Relaxed structures from a DFT study of Sn on Si's site at the intrinsic stacking fault on (111) in SiC (F-43m)

They can include metastable forms, forms that only their symmetry keeps from distorting, and reference structures, such as a clean host or a free molecule. Many lattices were held, and may come from another functional. Learned potentials proposed many of the starting structures, and made any amorphous part.

A periodic cell with the fault and a point defect at one site (132 C, 131 Si and 1 Sn atoms), relaxed in r2SCAN:
264
Lattice="9.2362 -5.3325 0 0 10.6651 0 0 0 27.6685" pbc="T T T"
C 4.619 -2.667 1.878
C 7.698 -2.667 1.878
C 0.001 -0.001 1.878
C 3.08 -0.001 1.879
C 6.159 -0.001 1.878
C 1.541 2.665 1.879
C 4.619 2.666 1.879
C 7.698 2.665 1.878
C 0.001 5.332 1.878
C 3.08 5.332 1.878
C 6.158 5.332 1.878
C 1.54 7.998 1.878
Si 6.158 -3.556 2.504
Si 1.54 -0.889 2.505
Si 4.619 -0.889 2.504
Si 7.698 -0.89 2.504
Si 0.001 1.777 2.504
Si 3.08 1.777 2.505
Si 6.158 1.777 2.504
Si 1.54 4.443 2.504
Si 4.619 4.443 2.504
Si 7.698 4.443 2.504
Si 0.001 7.109 2.504
Si 3.08 7.11 2.504
C 6.158 -3.556 4.388
C 1.54 -0.889 4.389
C 4.619 -0.889 4.389
C 7.698 -0.89 4.389
C 0.002 1.777 4.389
C 3.08 1.777 4.39
C 6.158 1.777 4.389
C 1.541 4.443 4.389
C 4.619 4.443 4.389
C 7.698 4.443 4.389
C 0.001 7.109 4.388
C 3.079 7.109 4.389
Si 7.698 -4.444 5.014
Si 3.08 -1.778 5.015
Si 6.158 -1.778 5.014
Si 1.541 0.888 5.016
Si 4.619 0.888 5.016
Si 7.697 0.888 5.014
Si 0.001 3.554 5.015
Si 3.08 3.554 5.016
Si 6.158 3.554 5.015
Si 1.54 6.22 5.014
Si 4.619 6.221 5.014
Si 0.001 8.887 5.014
C 7.698 -4.444 6.898
C 3.079 -1.777 6.9
C 6.157 -1.778 6.898
C 1.541 0.889 6.901
C 4.619 0.889 6.901
C 7.697 0.889 6.898
C 0.001 3.554 6.9
C 3.08 3.554 6.901
C 6.158 3.555 6.9
C 1.539 6.22 6.898
C 4.619 6.22 6.898
C 0.001 8.887 6.898
Si 7.696 -2.666 7.523
Si 0.001 0 7.525
Si 3.08 0 7.528
Si 6.158 -0.001 7.524
Si 9.235 0 7.523
Si 1.541 2.666 7.528
Si 4.618 2.666 7.528
Si 7.699 2.667 7.523
Si 3.079 5.332 7.524
Si 6.16 5.333 7.523
Si 1.54 7.997 7.523
Si 4.618 7.997 7.523
C 7.695 -2.665 9.406
C 0.001 0 9.409
C 3.079 0 9.415
C 6.158 0 9.409
C 9.234 0.001 9.406
C 1.54 2.666 9.415
C 4.619 2.666 9.415
C 7.7 2.668 9.406
C 3.079 5.332 9.409
C 6.161 5.334 9.406
C 1.54 7.995 9.406
C 4.618 7.995 9.406
Si 6.158 -3.555 10.034
Si 9.231 -3.553 10.031
Si 4.619 -0.895 10.031
Si 7.697 -0.889 10.036
Si 3.079 1.777 10.048
Si 6.164 1.779 10.031
Si 1.535 4.447 10.031
Si 4.624 4.448 10.031
Si 7.698 4.444 10.036
Si 0 7.11 10.033
Si 3.079 7.109 10.036
Si 1.539 9.77 10.031
C 6.158 -3.555 11.918
C 9.224 -3.552 11.91
C 4.622 -0.902 11.91
C 7.698 -0.89 11.924
C 3.079 1.777 11.949
C 6.17 1.781 11.91
C 7.697 4.443 11.924
C 1.53 4.453 11.91
C 4.628 4.453 11.91
C 0 7.11 11.918
C 3.079 7.111 11.924
C 1.536 9.764 11.91
Si 1.509 0.87 12.53
Si 4.65 0.87 12.529
Si 3.079 3.591 12.529
Si 3.079 -1.776 12.553
Si 6.163 -1.783 12.555
Si 7.705 0.887 12.555
Si 9.232 3.549 12.556
Si 0.002 3.554 12.553
Si 6.157 3.554 12.553
Si 1.537 6.228 12.555
Si 4.621 6.228 12.555
Si 7.69 6.22 12.556
C 3.079 -1.767 14.45
C 6.181 -1.8 14.449
C 1.376 0.794 14.386
C 4.782 0.794 14.386
C 7.729 0.88 14.449
C 6.148 3.549 14.45
C 9.213 3.532 14.449
C 3.079 3.744 14.386
C 7.666 6.212 14.449
C 1.532 6.253 14.449
C 4.626 6.252 14.449
C 0.01 3.549 14.45
Si 6.157 -3.555 15.085
Si 9.193 -3.57 15.078
Si 4.653 -0.919 15.078
Si 7.706 -0.894 15.081
Sn 3.079 1.778 15.096
Si 6.201 1.763 15.078
Si 7.688 4.438 15.081
Si 1.53 4.488 15.078
Si 4.628 4.488 15.078
Si 0 7.11 15.085
Si 3.079 7.12 15.081
Si 1.506 9.746 15.078
C 6.158 -3.555 16.98
C 1.537 -0.886 16.978
C 4.622 -0.886 16.977
C 7.7 -0.891 16.976
C 0.002 1.773 16.978
C 6.157 1.772 16.977
C 1.545 4.445 16.978
C 4.614 4.445 16.978
C 7.694 4.442 16.976
C 0.001 7.11 16.98
C 3.079 7.113 16.976
C 3.079 1.777 17.186
Si 3.079 -1.775 17.603
Si 6.161 -1.778 17.608
Si 7.699 0.886 17.608
Si 0.003 3.553 17.604
Si 6.155 3.553 17.603
Si 9.234 3.554 17.608
Si 1.541 6.224 17.608
Si 4.617 6.224 17.608
Si 7.695 6.218 17.608
Si 1.522 0.878 17.656
Si 4.636 0.878 17.656
Si 3.079 3.575 17.656
C 3.079 -1.775 19.492
C 6.161 -1.778 19.495
C 1.525 0.88 19.53
C 4.633 0.88 19.53
C 7.699 0.886 19.495
C 0.003 3.553 19.493
C 3.079 3.572 19.53
C 6.156 3.553 19.492
C 9.234 3.555 19.496
C 1.542 6.224 19.495
C 4.617 6.224 19.495
C 7.696 6.218 19.496
Si 4.62 -2.664 20.122
Si 7.699 -2.668 20.122
Si 3.079 -0.003 20.136
Si 6.167 -0.006 20.139
Si 1.538 2.667 20.136
Si 4.621 2.667 20.136
Si 7.696 2.664 20.122
Si 0.003 5.332 20.122
Si 3.079 5.343 20.139
Si 6.155 5.332 20.122
Si 9.228 5.327 20.139
Si 1.539 8.001 20.122
C 4.619 -2.665 22.01
C 7.699 -2.668 22.01
C 3.08 -0.002 22.019
C 6.164 -0.004 22.021
C 1.539 2.666 22.019
C 4.62 2.667 22.019
C 7.696 2.665 22.01
C 0.002 5.331 22.01
C 3.079 5.339 22.021
C 6.157 5.331 22.01
C 9.231 5.329 22.021
C 1.54 8 22.01
Si 6.158 -3.556 22.636
Si 4.621 -0.89 22.642
Si 7.701 -0.891 22.641
Si 0 1.776 22.642
Si 3.08 1.777 22.642
Si 6.16 1.776 22.642
Si 1.541 4.445 22.642
Si 4.618 4.445 22.642
Si 7.694 4.441 22.641
Si 0.001 7.11 22.636
Si 3.079 7.114 22.641
Si 1.538 9.775 22.642
C 6.158 -3.556 24.522
C 1.539 -0.89 24.526
C 4.62 -0.89 24.526
C 7.7 -0.891 24.526
C 0 1.776 24.526
C 3.08 1.777 24.526
C 6.159 1.776 24.526
C 1.54 4.444 24.526
C 4.619 4.444 24.526
C 7.695 4.442 24.526
C 0.001 7.109 24.522
C 3.079 7.112 24.526
Si 3.08 -1.777 25.152
Si 6.159 -1.779 25.15
Si 1.54 0.888 25.152
Si 4.62 0.888 25.152
Si 7.699 0.887 25.15
Si 0.002 3.554 25.152
Si 3.08 3.555 25.152
Si 6.158 3.554 25.152
Si 1.54 6.222 25.151
Si 4.619 6.222 25.15
Si 7.697 6.22 25.151
Si 0 8.886 25.15
C 7.697 -4.445 27.036
C 3.08 -1.778 27.037
C 6.159 -1.779 27.035
C 1.54 0.888 27.037
C 4.619 0.888 27.037
C 7.698 0.888 27.036
C 0.002 3.554 27.037
C 3.08 3.554 27.036
C 6.158 3.554 27.037
C 1.54 6.221 27.036
C 4.619 6.221 27.036
C 0 8.886 27.036
Si 4.619 -2.667 27.662
Si 7.698 -2.667 27.662
Si 0.001 -0.001 27.662
Si 3.08 -0.001 27.663
Si 6.159 -0.001 27.661
Si 1.541 2.665 27.662
Si 4.619 2.666 27.663
Si 7.697 2.665 27.662
Si 0.001 5.332 27.662
Si 3.08 5.332 27.662
Si 6.158 5.332 27.662
Si 1.54 7.998 27.662

A periodic cell with the fault and a point defect at one site (132 C, 131 Si and 1 Sn atoms), relaxed in r2SCAN:
264
Lattice="9.2362 -5.3325 0 0 10.6651 0 0 0 27.6685" pbc="T T T"
C 4.618 -2.666 1.875
C 7.697 -2.666 1.876
C 0.001 0 1.874
C 3.079 0 1.874
C 6.158 0 1.875
C 1.54 2.666 1.874
C 4.619 2.666 1.876
C 7.698 2.666 1.875
C 0 5.332 1.875
C 3.079 5.332 1.875
C 6.158 5.333 1.875
C 1.54 7.999 1.876
Si 6.158 -3.555 2.501
Si 1.54 -0.889 2.5
Si 4.618 -0.889 2.499
Si 7.697 -0.889 2.501
Si 0.001 1.777 2.5
Si 3.079 1.777 2.5
Si 6.158 1.777 2.501
Si 1.54 4.443 2.499
Si 4.619 4.444 2.501
Si 7.698 4.444 2.499
Si 0 7.11 2.501
Si 3.079 7.11 2.501
C 6.157 -3.555 4.387
C 1.54 -0.889 4.386
C 4.617 -0.888 4.383
C 7.697 -0.889 4.386
C 0 1.777 4.386
C 3.079 1.777 4.386
C 6.158 1.778 4.386
C 1.54 4.441 4.383
C 4.619 4.444 4.386
C 7.699 4.444 4.383
C 0 7.109 4.387
C 3.079 7.109 4.387
Si 7.697 -4.444 5.011
Si 3.079 -1.778 5.011
Si 6.154 -1.776 5.009
Si 1.54 0.888 5.012
Si 4.618 0.888 5.011
Si 7.697 0.888 5.014
Si 0 3.554 5.011
Si 3.079 3.554 5.011
Si 6.161 3.557 5.009
Si 1.54 6.217 5.009
Si 4.618 6.221 5.014
Si 0 8.887 5.011
C 7.697 -4.443 6.896
C 6.15 -1.774 6.891
C 9.235 -1.779 6.896
C 1.539 0.888 6.898
C 4.618 0.89 6.896
C 7.697 0.888 6.901
C 3.08 3.553 6.896
C 6.165 3.559 6.891
C 1.54 6.212 6.891
C 4.618 6.221 6.901
C 0.002 8.887 6.896
C 3.077 8.887 6.896
Si 4.615 -2.665 7.525
Si 7.687 -2.661 7.512
Si 0 0 7.524
Si 3.079 0 7.524
Si 6.155 0.002 7.525
Si 1.54 2.665 7.524
Si 4.628 2.671 7.512
Si 7.7 2.667 7.525
Si 0 5.329 7.525
Si 3.079 5.328 7.525
Si 6.16 5.334 7.525
Si 1.54 7.987 7.512
C 7.675 -2.654 9.386
C 0.002 0.001 9.413
C 3.077 0.001 9.413
C 6.152 0.005 9.412
C 9.235 -0.008 9.412
C 1.539 2.664 9.413
C 4.64 2.678 9.386
C 7.704 2.668 9.412
C 3.081 5.325 9.412
C 6.163 5.337 9.412
C 1.539 7.973 9.386
C 4.611 8.001 9.412
Si 6.149 -3.55 10.037
Si 9.206 -3.538 10.008
Si 4.615 -0.887 10.042
Si 7.688 -0.885 10.037
Si 3.11 1.795 10.008
Si 6.166 1.783 10.037
Si 1.54 4.439 10.042
Si 4.627 4.448 10.037
Si 7.7 4.445 10.042
Si 0.001 7.1 10.037
Si 3.078 7.1 10.037
Si 1.539 9.74 10.008
C 9.073 -3.461 11.861
C 4.609 -0.884 11.932
C 7.672 -0.868 11.927
C 9.231 1.745 11.927
C 6.188 1.789 11.927
C 3.243 1.872 11.86
C 1.54 4.433 11.932
C 7.707 4.449 11.932
C 4.644 4.464 11.927
C 3.084 7.078 11.927
C 6.127 7.121 11.927
C 1.54 9.587 11.86
Si 6.148 -1.772 12.563
Si 9.202 -1.747 12.557
Sn 1.54 0.888 12.564
Si 4.663 0.904 12.557
Si 7.697 0.888 12.561
Si 9.227 3.509 12.557
Si 3.114 3.586 12.557
Si 6.168 3.561 12.563
Si 1.54 6.209 12.563
Si 4.618 6.221 12.561
Si 7.653 6.236 12.557
Si 3.088 8.842 12.557
C 7.698 -4.44 14.456
C 6.156 -1.776 14.457
C 9.234 -1.781 14.456
C 4.617 0.892 14.456
C 7.697 0.889 14.456
C 3.082 3.552 14.456
C 6.16 3.556 14.457
C 1.54 6.219 14.457
C 4.618 6.221 14.456
C 0.004 8.887 14.456
C 3.075 8.887 14.456
C 1.54 0.889 14.656
Si 6.156 -3.554 15.09
Si 9.219 -3.545 15.137
Si 4.616 -0.887 15.089
Si 7.695 -0.888 15.09
Si 3.096 1.787 15.137
Si 6.16 1.779 15.09
Si 1.54 4.441 15.088
Si 4.621 4.445 15.09
Si 7.7 4.445 15.088
Si 0.001 7.108 15.09
Si 3.079 7.108 15.09
Si 1.54 9.757 15.137
C 6.156 -3.554 16.983
C 9.223 -3.547 17.016
C 4.616 -0.887 16.984
C 7.696 -0.887 16.983
C 3.093 1.786 17.015
C 6.16 1.778 16.983
C 1.54 4.44 16.984
C 4.621 4.445 16.983
C 7.701 4.446 16.984
C 0 7.108 16.983
C 3.08 7.108 16.983
C 1.54 9.76 17.016
Si 6.157 -1.777 17.609
Si 9.233 -1.772 17.621
Si 1.54 0.889 17.618
Si 4.626 0.889 17.621
Si 7.698 0.889 17.61
Si 9.234 3.549 17.621
Si 3.083 3.561 17.621
Si 6.16 3.556 17.609
Si 1.54 6.22 17.609
Si 4.619 6.221 17.61
Si 7.691 6.222 17.621
Si 3.083 8.882 17.621
C 3.083 -1.78 19.503
C 6.159 -1.778 19.495
C 1.54 0.889 19.502
C 4.623 0.887 19.503
C 7.698 0.889 19.496
C 0.001 3.559 19.503
C 3.08 3.559 19.503
C 6.158 3.555 19.495
C 9.234 3.553 19.503
C 1.54 6.222 19.495
C 4.619 6.221 19.496
C 7.694 6.219 19.503
Si 4.621 -2.667 20.126
Si 7.698 -2.666 20.125
Si 0 -0.001 20.127
Si 3.081 -0.001 20.127
Si 6.161 -0.001 20.126
Si 1.54 2.668 20.127
Si 4.619 2.667 20.126
Si 7.695 2.665 20.126
Si 0.001 5.335 20.126
Si 3.079 5.335 20.126
Si 6.156 5.331 20.126
Si 1.54 7.999 20.126
C 4.621 -2.667 22.011
C 7.698 -2.666 22.011
C 0 0 22.012
C 3.08 0 22.012
C 6.16 -0.001 22.011
C 1.54 2.667 22.012
C 4.619 2.666 22.011
C 7.696 2.666 22.011
C 0.001 5.334 22.011
C 3.08 5.334 22.011
C 6.157 5.332 22.011
C 1.54 7.999 22.011
Si 6.159 -3.555 22.637
Si 1.54 -0.889 22.637
Si 4.62 -0.889 22.637
Si 7.699 -0.889 22.637
Si 0.001 1.778 22.637
Si 3.08 1.778 22.637
Si 6.158 1.777 22.638
Si 1.54 4.445 22.637
Si 4.618 4.444 22.637
Si 7.697 4.444 22.637
Si 0.001 7.111 22.637
Si 3.08 7.111 22.637
C 6.159 -3.555 24.522
C 1.54 -0.889 24.522
C 4.619 -0.889 24.522
C 7.698 -0.888 24.522
C 0.001 1.778 24.522
C 3.08 1.778 24.522
C 6.158 1.777 24.522
C 1.54 4.444 24.522
C 4.619 4.444 24.522
C 7.697 4.444 24.522
C 0.001 7.111 24.522
C 3.08 7.111 24.522
Si 7.698 -4.444 25.148
Si 3.08 -1.777 25.148
Si 6.159 -1.777 25.148
Si 1.54 0.889 25.147
Si 4.619 0.889 25.148
Si 7.698 0.889 25.148
Si 0.001 3.555 25.148
Si 3.079 3.555 25.148
Si 6.158 3.555 25.148
Si 1.54 6.222 25.148
Si 4.619 6.222 25.148
Si 0.001 8.888 25.148
C 7.698 -4.444 27.033
C 3.079 -1.777 27.033
C 6.158 -1.777 27.033
C 1.54 0.889 27.032
C 4.619 0.889 27.033
C 7.698 0.889 27.033
C 0.001 3.555 27.033
C 3.079 3.555 27.033
C 6.158 3.555 27.033
C 1.54 6.222 27.033
C 4.619 6.221 27.033
C 0.001 8.888 27.033
Si 4.619 -2.666 27.659
Si 7.698 -2.666 27.659
Si 0.001 0 27.658
Si 3.079 0 27.658
Si 6.158 0 27.659
Si 1.54 2.666 27.658
Si 4.619 2.666 27.659
Si 7.698 2.666 27.659
Si 0.001 5.333 27.659
Si 3.08 5.333 27.659
Si 6.158 5.333 27.659
Si 1.54 7.999 27.659

A periodic cell with the fault and a point defect at one site (132 C, 131 Si and 1 Sn atoms), relaxed in r2SCAN:
264
Lattice="9.2362 -5.3325 0 0 10.6651 0 0 0 27.6685" pbc="T T T"
Si 7.698 -2.668 -0.002
Si 4.617 2.665 -0.002
Si 1.539 7.999 -0.002
C 7.697 -2.667 1.883
C 3.078 -0.001 1.882
C 6.157 -0.001 1.881
C 1.539 2.665 1.882
C 4.617 2.665 1.883
C 7.696 2.665 1.881
C -0.001 5.332 1.881
C 3.078 5.332 1.881
C 6.157 5.331 1.881
C 1.539 7.998 1.883
C 4.618 7.998 1.881
C 0 10.664 1.882
Si 1.539 -0.889 2.508
Si 4.618 -0.89 2.507
Si 7.697 -0.89 2.508
Si 0 1.776 2.508
Si 3.078 1.776 2.508
Si 6.157 1.776 2.507
Si 1.539 4.443 2.507
Si 4.617 4.443 2.507
Si 7.696 4.443 2.507
Si -0.001 7.109 2.507
Si 3.078 7.109 2.507
Si 6.157 7.109 2.508
C 1.539 -0.889 4.393
C 4.618 -0.89 4.392
C 7.697 -0.89 4.392
C 0 1.776 4.393
C 3.078 1.776 4.393
C 6.157 1.777 4.392
C 1.539 4.443 4.392
C 4.617 4.443 4.392
C 7.696 4.443 4.392
C 0 7.109 4.392
C 3.078 7.109 4.392
C 6.157 7.109 4.392
Si 7.697 -4.445 5.018
Si 3.078 -1.778 5.018
Si 6.157 -1.779 5.018
Si 1.539 0.888 5.019
Si 4.618 0.888 5.018
Si 7.696 0.888 5.017
Si 0 3.554 5.018
Si 3.078 3.554 5.018
Si 6.157 3.554 5.018
Si 1.539 6.221 5.018
Si 4.618 6.22 5.017
Si 0 8.887 5.018
C 7.697 -4.445 6.903
C 3.079 -1.778 6.903
C 6.158 -1.778 6.902
C 1.539 0.888 6.904
C 4.618 0.888 6.903
C 7.697 0.888 6.901
C 0 3.554 6.903
C 3.079 3.554 6.903
C 6.157 3.554 6.902
C 1.54 6.221 6.902
C 4.618 6.221 6.901
C 0 8.887 6.903
Si 4.618 -2.667 7.527
Si 7.697 -2.667 7.529
Si 0 -0.001 7.529
Si 3.079 -0.001 7.529
Si 6.158 -0.001 7.527
Si 1.54 2.665 7.529
Si 4.618 2.665 7.529
Si 7.697 2.665 7.527
Si 0 5.332 7.527
Si 3.079 5.332 7.527
Si 6.158 5.332 7.527
Si 1.54 7.999 7.529
C 4.618 -2.667 9.411
C 7.698 -2.667 9.413
C 0.001 0 9.414
C 3.079 0 9.414
C 6.158 0 9.411
C 1.54 2.665 9.414
C 4.618 2.665 9.414
C 7.698 2.665 9.411
C 0 5.331 9.411
C 3.08 5.332 9.411
C 6.158 5.332 9.411
C 1.54 7.999 9.413
Si 6.157 -3.555 10.037
Si 1.54 -0.889 10.041
Si 4.62 -0.89 10.036
Si 7.697 -0.889 10.037
Si 0.001 1.777 10.041
Si 3.079 1.777 10.041
Si 6.159 1.777 10.037
Si 1.54 4.444 10.036
Si 4.62 4.444 10.037
Si 7.696 4.442 10.036
Si 0.001 7.108 10.037
Si 3.079 7.108 10.037
C 6.157 -3.554 11.92
C 1.54 -0.889 11.928
C 4.621 -0.89 11.918
C 7.696 -0.888 11.92
C 0.001 1.777 11.928
C 3.08 1.777 11.928
C 6.161 1.778 11.92
C 1.54 4.446 11.918
C 4.621 4.444 11.92
C 7.696 4.442 11.918
C 0.001 7.107 11.92
C 3.08 7.107 11.92
Si 3.085 -1.782 12.548
Si 4.625 0.886 12.548
Si 0 3.561 12.548
Si 3.081 3.561 12.548
Si 9.232 3.551 12.548
Si 7.692 6.218 12.548
Si 6.159 -1.778 12.554
Si 1.54 0.888 12.565
Si 7.698 0.888 12.553
Si 6.158 3.554 12.554
Si 1.541 6.222 12.554
Si 4.619 6.221 12.553
C 6.159 -1.778 14.446
C 9.234 -1.765 14.432
C 4.633 0.884 14.432
C 7.698 0.888 14.441
C 9.227 3.545 14.432
C 3.083 3.568 14.432
C 6.158 3.554 14.446
C 1.541 6.221 14.447
C 4.619 6.221 14.441
C 7.685 6.217 14.432
C 3.09 8.877 14.432
C 1.54 0.888 14.471
Si 9.205 -3.537 15.05
Si 3.112 1.795 15.05
Si 1.541 9.739 15.05
Si 4.619 -0.889 15.074
Si 7.694 -0.883 15.078
Si 6.166 1.778 15.078
Si 9.234 1.77 15.078
Si 1.54 4.442 15.074
Si 4.624 4.449 15.078
Si 7.698 4.444 15.074
Si 3.083 7.103 15.078
Si 6.151 7.11 15.078
C 9.074 -3.462 16.907
C 3.243 1.871 16.907
C 1.541 9.587 16.907
C 4.612 -0.885 16.97
C 7.676 -0.868 16.972
C 9.229 1.747 16.972
C 6.189 1.785 16.972
C 1.541 4.434 16.97
C 7.705 4.447 16.97
C 4.641 4.465 16.972
C 3.088 7.079 16.972
C 6.128 7.117 16.972
Si 6.151 -1.774 17.599
Si 9.207 -1.746 17.595
Sn 1.541 0.888 17.613
Si 4.663 0.898 17.595
Si 7.698 0.888 17.603
Si 9.224 3.512 17.595
Si 3.11 3.587 17.595
Si 6.166 3.559 17.599
Si 1.541 6.212 17.599
Si 4.619 6.221 17.603
Si 7.654 6.23 17.595
Si 3.093 8.844 17.595
C 7.699 -4.445 19.49
C 3.08 -1.777 19.49
C 6.158 -1.778 19.488
C 4.618 0.887 19.49
C 7.698 0.888 19.493
C 0.002 3.553 19.49
C 3.079 3.554 19.49
C 6.159 3.555 19.489
C 1.54 6.22 19.489
C 4.619 6.22 19.493
C 0.001 8.888 19.49
C 1.54 0.888 19.702
Si 4.62 -2.667 20.122
Si 7.697 -2.667 20.119
Si 6.159 -0.002 20.121
Si 4.619 2.666 20.119
Si 7.697 2.665 20.121
Si 0.001 5.333 20.121
Si 3.079 5.333 20.121
Si 6.158 5.331 20.121
Si 1.54 7.998 20.119
Si 3.097 -0.011 20.168
Si 1.54 2.685 20.168
Si 9.22 5.322 20.168
C 4.621 -2.667 22.01
C 7.698 -2.668 22.008
C 3.095 -0.01 22.043
C 6.16 -0.003 22.01
C 1.54 2.683 22.043
C 4.618 2.665 22.008
C 7.695 2.665 22.01
C 0.002 5.334 22.01
C 3.078 5.334 22.01
C 6.157 5.33 22.01
C 9.221 5.323 22.043
C 1.54 7.999 22.008
Si 9.234 -3.554 22.648
Si 7.7 -0.89 22.637
Si 3.082 1.778 22.648
Si 6.157 1.775 22.637
Si 4.617 4.443 22.637
Si 0 7.111 22.637
Si 3.08 7.111 22.637
Si 6.159 7.107 22.637
Si 1.54 9.773 22.648
Si 4.628 -0.895 22.653
Si 7.688 4.437 22.653
Si 1.54 4.454 22.653
C 6.159 -3.557 24.524
C 9.235 -3.555 24.532
C 4.624 -0.893 24.535
C 7.699 -0.89 24.524
C 3.08 1.777 24.532
C 6.157 1.776 24.524
C 1.54 4.45 24.535
C 4.617 4.442 24.524
C 7.691 4.439 24.535
C 0 7.11 24.524
C 3.079 7.11 24.524
C 1.54 9.774 24.532
Si 3.081 -1.779 25.155
Si 6.162 -1.781 25.156
Si 1.54 0.888 25.155
Si 4.62 0.887 25.155
Si 7.697 0.888 25.15
Si 0.001 3.556 25.155
Si 3.079 3.556 25.155
Si 6.154 3.552 25.156
Si 9.235 3.554 25.155
Si 1.54 6.225 25.156
Si 4.619 6.22 25.15
Si 7.696 6.219 25.155
C 6.16 -1.78 27.04
C 1.539 0.888 27.04
C 4.618 0.888 27.04
C 7.697 0.888 27.037
C 0 3.555 27.04
C 3.079 3.555 27.04
C 6.155 3.553 27.04
C 1.539 6.223 27.04
C 4.618 6.22 27.037
C 7.696 6.22 27.04
C -0.001 8.886 27.04
C 3.079 8.886 27.04
Si 4.619 -2.668 27.665
Si 3.079 -0.001 27.665
Si 6.158 -0.001 27.665
Si 1.539 2.666 27.665
Si 7.696 2.665 27.665
Si 0 5.333 27.665
Si 3.079 5.333 27.665
Si 6.157 5.331 27.665
Si 0 10.664 27.665
